Relaxed structures: Pnnm RuSb2(010) on P63/mmc WSe2(0001)

1 cell of RuSb2(010) on 2 of WSe2(0001), with [001] along [11-20]; the film is strained by +3.1% and −4.1% in the plane and +1.3% along its normal. The learned potential PET-MAD placed the film on the substrate, for up to three pairs of terminations. DFT then relaxed up to 6 Å on each side of the interface, with the rest of the substrate held and the rest of the film rigid, and the same atoms of each slab alone.

The interface (7 Ru, 14 Sb, 16 Se and 8 W atoms), relaxed in r2SCAN+rVV10:
45
Lattice="3.2993 0 0 0 5.7146 0 0 0 64" pbc="T T F"
Se 1.656 0.946 7.661
Se 0.006 3.803 7.661
W 0.004 1.898 9.325
W 1.653 4.755 9.325
Se 1.653 0.945 10.985
Se 0.004 3.803 10.985
Se 0 1.905 14.301
Se 1.65 4.762 14.301
W 1.65 0.952 15.967
W 0 3.81 15.967
Se 0 1.905 17.634
Se 1.65 4.762 17.634
Se 1.65 0.952 20.843
Se 0 3.81 20.843
W 0 1.905 22.509
W 1.65 4.762 22.509
Se 1.65 0.952 24.175
Se 0 3.81 24.175
Se 3.272 2.018 27.409
Se 1.623 4.865 27.42
W 1.622 1.066 29.07
W 3.273 3.915 29.09
Se 3.271 2.004 30.743
Se 1.623 4.886 30.746
Sb 1.571 3.169 33.934
Ru 3.219 4.915 35.088
Sb 1.569 1.081 35.917
Sb 3.217 3.934 37.39
Ru 1.567 2.127 38.349
Sb 3.216 0.319 39.319
Sb 1.566 3.182 40.759
Ru 3.213 5.006 41.733
Sb 1.565 1.117 42.71
Sb 3.214 3.967 44.144
Ru 1.565 2.146 45.127
Sb 3.216 0.319 46.099
Sb 1.566 3.182 47.54
Ru 3.213 5.006 48.513
Sb 1.565 1.117 49.49
Sb 3.214 3.967 50.925
Ru 1.563 2.156 51.911
Sb 3.216 0.335 52.862
Sb 1.572 3.192 54.362
Ru 3.212 5.09 55.197
Sb 1.577 1.146 56.409

The strained slab of Pnnm RuSb2(010) alone (7 Ru and 14 Sb atoms), relaxed in r2SCAN+rVV10:
21
Lattice="3.2993 0 0 0 5.7146 0 0 0 35.84" pbc="T T F"
Sb 1.556 3.308 6.713
Ru 3.205 5.051 7.891
Sb 1.555 1.229 8.705
Sb 3.205 4.07 10.191
Ru 1.555 2.262 11.147
Sb 3.205 0.452 12.114
Sb 1.556 3.316 13.555
Ru 3.203 5.139 14.528
Sb 1.554 1.25 15.505
Sb 3.203 4.1 16.94
Ru 1.555 2.279 17.923
Sb 3.205 0.452 18.895
Sb 1.556 3.316 20.335
Ru 3.203 5.139 21.309
Sb 1.554 1.25 22.286
Sb 3.203 4.1 23.721
Ru 1.553 2.289 24.707
Sb 3.205 0.468 25.657
Sb 1.561 3.325 27.158
Ru 3.202 5.223 27.993
Sb 1.566 1.279 29.205
